Relaxed crystal structures

Ba2In2Si3O10S (Pca21), relaxed in r2SCAN:
{"group": "Pca2_1", "cell": {"a": 23.124, "b": 5.307, "c": 8.812}, "sites": [["Ba", "4a", 0.0936, 0.1276, 0], ["Ba", "4a", 0.2248, 0.1432, 0.3487], ["In", "4a", 0.0646, 0.1187, 0.5187], ["In", "4a", 0.1516, 0.5443, 0.6792], ["Si", "4a", 0.0121, 0.6284, 0.7426], ["Si", "4a", 0.1071, 0.6213, 0.3047], ["Si", "4a", 0.2037, 0.6197, 0.0543], ["O", "4a", 0.0114, 0.7655, 0.9066], ["O", "4a", 0.0141, 0.8249, 0.6029], ["O", "4a", 0.0503, 0.5175, 0.2154], ["O", "4a", 0.0633, 0.4162, 0.7328], ["O", "4a", 0.1067, 0.9221, 0.3237], ["O", "4a", 0.1164, 0.4535, 0.4569], ["O", "4a", 0.1609, 0.5258, 0.1963], ["O", "4a", 0.1776, 0.4781, 0.905], ["O", "4a", 0.2032, 0.9204, 0.0502], ["O", "4a", 0.2352, 0.4807, 0.5901], ["S", "4a", 0.1532, 0.0051, 0.6746]]}

BaCaSi4O10 (P4/ncc), relaxed in r2SCAN:
{"group": "P4/ncc", "origin": 2, "cell": {"a": 7.826, "c": 15.859}, "sites": [["Ba", "4b", 0.75, 0.25, 0], ["Ca", "4c", 0.25, 0.25, 0.0719], ["Si", "16g", 0.5195, 0.9239, 0.1539], ["O", "8f", 0.4667, 0.9667, 0.25], ["O", "16g", 0.7165, 0.9862, 0.1384], ["O", "16g", 0.3946, 0.006, 0.0867]]}

Li4Ba2CaSi2N6 (C2/m), relaxed in r2SCAN:
{"group": "C2/m", "cell": {"a": 6.257, "b": 9.86, "c": 6.301, "beta": 93.8}, "sites": [["Ba", "4g", 0, 0.308, 0], ["Ca", "2d", 0, 0.5, 0.5], ["Li", "8j", 0.8565, 0.1756, 0.3845], ["Si", "4i", 0.1137, 0, 0.1811], ["N", "8j", 0.2112, 0.1438, 0.3115], ["N", "4i", 0.8309, 0, 0.1123]]}

Li4BaCa2Si2N6 (C2/m), relaxed in r2SCAN:
{"group": "C2/m", "cell": {"a": 6.089, "b": 9.447, "c": 6.151, "beta": 92.65}, "sites": [["Ca", "4g", 0, 0.3059, 0], ["Ba", "2d", 0, 0.5, 0.5], ["Li", "8j", 0.1368, 0.1756, 0.3725], ["Si", "4i", 0.89, 0, 0.1623], ["N", "8j", 0.8077, 0.1565, 0.2791], ["N", "4i", 0.1858, 0, 0.1274]]}

BaCa4Si2N6 (C2/c), relaxed in r2SCAN:
{"group": "C2/c", "cell": {"a": 10.213, "b": 6.027, "c": 13.156, "beta": 103.29}, "sites": [["Ba", "4e", 0.5, 0.0944, 0.25], ["Ca", "8f", 0.5745, 0.2445, 0.0048], ["Ca", "8f", 0.1521, 0.0896, 0.2142], ["Si", "8f", 0.2827, 0.3708, 0.074], ["N", "8f", 0.4429, 0.4705, 0.1237], ["N", "8f", 0.1675, 0.4555, 0.1438], ["N", "8f", 0.2764, 0.0683, 0.0616]]}

Ba2Ca2MgSi2N6 (C2/c), relaxed in r2SCAN:
{"group": "C2/c", "cell": {"a": 9.892, "b": 6.192, "c": 13.008, "beta": 89.84}, "sites": [["Mg", "4e", 0.5, 0.0643, 0.25], ["Ba", "8f", 0.5593, 0.2436, -0.0432], ["Ca", "8f", 0.1564, -0.0324, 0.2046], ["Si", "8f", 0.2751, 0.3099, 0.0902], ["N", "8f", 0.4372, 0.3171, 0.1413], ["N", "8f", 0.1551, 0.3731, 0.1847], ["N", "8f", 0.2334, 0.0543, 0.0312]]}

Ba2SrCa2Si2N6 (C2/c), relaxed in r2SCAN:
{"group": "C2/c", "cell": {"a": 9.965, "b": 6.73, "c": 13.101, "beta": 99.81}, "sites": [["Sr", "4e", 0.5, 0.1056, 0.25], ["Ba", "8f", 0.5606, 0.2371, -0.0112], ["Ca", "8f", 0.1536, 0.0592, 0.2151], ["Si", "8f", 0.2778, 0.3513, 0.0807], ["N", "8f", 0.4378, 0.4396, 0.1326], ["N", "8f", 0.1608, 0.4115, 0.1611], ["N", "8f", 0.277, 0.0871, 0.0551]]}

BaSr2Ca2Si2N6 (C2/c), relaxed in r2SCAN:
{"group": "C2/c", "cell": {"a": 10.055, "b": 6.445, "c": 13.273, "beta": 102.67}, "sites": [["Ba", "4e", 0.5, 0.1004, 0.25], ["Sr", "8f", 0.5604, 0.2375, -0.0022], ["Ca", "8f", 0.1525, 0.0772, 0.2177], ["Si", "8f", 0.2802, 0.3622, 0.0761], ["N", "8f", 0.4397, 0.465, 0.1267], ["N", "8f", 0.1644, 0.4242, 0.1507], ["N", "8f", 0.2854, 0.0815, 0.0579]]}

Ba3CaMgSi2N6 (Cc), relaxed in r2SCAN:
{"group": "Cc", "cell": {"a": 9.915, "b": 6.731, "c": 13.5, "beta": 105.42}, "sites": [["Ba", "4a", 0.5, 0.069, 0.25], ["Ba", "4a", 0.5495, 0.2565, 0.9952], ["Ba", "4a", 0.4175, 0.761, -0.0064], ["Ca", "4a", 0.1499, 0.0499, 0.2225], ["Mg", "4a", 0.8608, 0.9451, 0.7643], ["Si", "4a", 0.2705, 0.3545, 0.0839], ["Si", "4a", 0.7079, 0.674, 0.9173], ["N", "4a", 0.4287, 0.4775, 0.1276], ["N", "4a", 0.5531, 0.5476, 0.8633], ["N", "4a", 0.1833, 0.3837, 0.1787], ["N", "4a", 0.8165, 0.6707, 0.8333], ["N", "4a", 0.2917, 0.0995, 0.0485], ["N", "4a", 0.6747, 0.92, 0.9564]]}

LiBa3LuSi2N6 (Cc), relaxed in r2SCANh:
{"group": "Cc", "cell": {"a": 9.836, "b": 6.798, "c": 13.383, "beta": 105.68}, "sites": [["Ba", "4a", 0.5, 0.0663, 0.25], ["Ba", "4a", 0.5326, 0.2203, 0.9849], ["Ba", "4a", 0.3978, 0.7219, -0.0205], ["Lu", "4a", 0.13, 0.0446, 0.2184], ["Li", "4a", 0.854, 0.9831, 0.75], ["Si", "4a", 0.2622, 0.3165, 0.083], ["Si", "4a", 0.6967, 0.6297, 0.9187], ["N", "4a", 0.4274, 0.4279, 0.1229], ["N", "4a", 0.5413, 0.5122, 0.8561], ["N", "4a", 0.1719, 0.3486, 0.1762], ["N", "4a", 0.8072, 0.5943, 0.8379], ["N", "4a", 0.2726, 0.0587, 0.0523], ["N", "4a", 0.6713, 0.879, 0.9536]]}

LiBa3LaSi2N6 (Cc), relaxed in r2SCANh:
{"group": "Cc", "cell": {"a": 10.056, "b": 6.795, "c": 13.786, "beta": 104.9}, "sites": [["Ba", "4a", 0.5, 0.0784, 0.25], ["Ba", "4a", 0.5224, 0.2307, 0.9748], ["Ba", "4a", 0.4015, 0.7367, 0.9833], ["La", "4a", 0.1357, 0.0466, 0.2055], ["Li", "4a", 0.8517, 1.003, 0.743], ["Si", "4a", 0.253, 0.3315, 0.072], ["Si", "4a", 0.6898, 0.632, 0.9163], ["N", "4a", 0.4185, 0.4191, 0.1181], ["N", "4a", 0.5308, 0.5416, 0.8516], ["N", "4a", 0.156, 0.3869, 0.156], ["N", "4a", 0.8089, 0.5638, 0.85], ["N", "4a", 0.246, 0.0671, 0.0475], ["N", "4a", 0.6794, 0.8908, 0.9444]]}

LiBa2CaLaSi2N6 (Cc), relaxed in r2SCANh:
{"group": "Cc", "cell": {"a": 10.281, "b": 5.782, "c": 13.109, "beta": 88.59}, "sites": [["Li", "4a", 0.5, -0.0094, 0.25], ["Ba", "4a", 0.5685, 0.253, 0.9253], ["Ba", "4a", 0.4719, 0.7681, 0.0553], ["La", "4a", 0.1754, 0.8159, 0.1845], ["Ca", "4a", 0.8624, 0.1335, 0.8043], ["Si", "4a", 0.2902, 0.2968, 0.0907], ["Si", "4a", 0.7374, 0.7245, 0.9096], ["N", "4a", 0.4488, 0.275, 0.1341], ["N", "4a", 0.5799, 0.7275, 0.861], ["N", "4a", 0.1808, 0.3642, 0.1897], ["N", "4a", 0.8482, 0.6742, 0.8105], ["N", "4a", 0.2409, 0.0478, 0.0211], ["N", "4a", 0.7813, 0.9783, 0.9792]]}

Ba2Ca3Si2N6 (C2/c), relaxed in r2SCAN:
{"group": "C2/c", "cell": {"a": 9.919, "b": 6.532, "c": 13.112, "beta": 96.71}, "sites": [["Ca", "4e", 0.5, 0.105, 0.25], ["Ba", "8f", 0.5608, 0.2408, -0.0179], ["Ca", "8f", 0.1545, 0.0434, 0.2129], ["Si", "8f", 0.2765, 0.3438, 0.0834], ["N", "8f", 0.4378, 0.4094, 0.1376], ["N", "8f", 0.1561, 0.4164, 0.1642], ["N", "8f", 0.2586, 0.0762, 0.0492]]}

Ba3CaMgSi2N6 (Fdd2), relaxed in r2SCAN:
{"group": "Fdd2", "cell": {"a": 7.818, "b": 11.019, "c": 20.121}, "sites": [["Ba", "8a", 0, 0, 0.15], ["Ba", "8a", 0, 0, 0.8426], ["Ba", "8a", 0, 0, 0.6651], ["Ca", "8a", 0, 0, 0.341], ["Mg", "8a", 0, 0, 0.4973], ["Si", "16b", 0.1583, -0.0078, -0.0046], ["N", "16b", 0.2883, 0.9825, 0.0646], ["N", "16b", 0.2931, -0.0056, 0.9264], ["N", "16b", 0.0082, 0.1187, -0.0055]]}

Ba3CaMgSi2N6 (P-1), relaxed in r2SCAN:
{"group": "P-1", "cell": {"a": 5.954, "b": 6.02, "c": 13.492, "alpha": 102.28, "beta": 102.5, "gamma": 68.36}, "sites": [["Ba", "2i", 0.4481, 0.5897, 0.2571], ["Ba", "2i", 0.3247, 0.7981, 0.9968], ["Ba", "2i", 0.1768, 0.6933, 0.5029], ["Ca", "2i", 0.1202, 0.2152, 0.2184], ["Mg", "2i", 0.8233, 0.9303, 0.2615], ["Si", "2i", 0.9391, 0.6354, 0.0808], ["Si", "2i", 0.3938, 0.0559, 0.4145], ["N", "2i", 0.9873, 0.907, 0.1268], ["N", "2i", 0.1108, 0.0271, 0.3605], ["N", "2i", 0.8001, 0.5844, 0.1702], ["N", "2i", 0.5061, 0.1537, 0.328], ["N", "2i", 0.208, 0.3846, 0.0516], ["N", "2i", 0.5986, 0.7763, 0.4593]]}
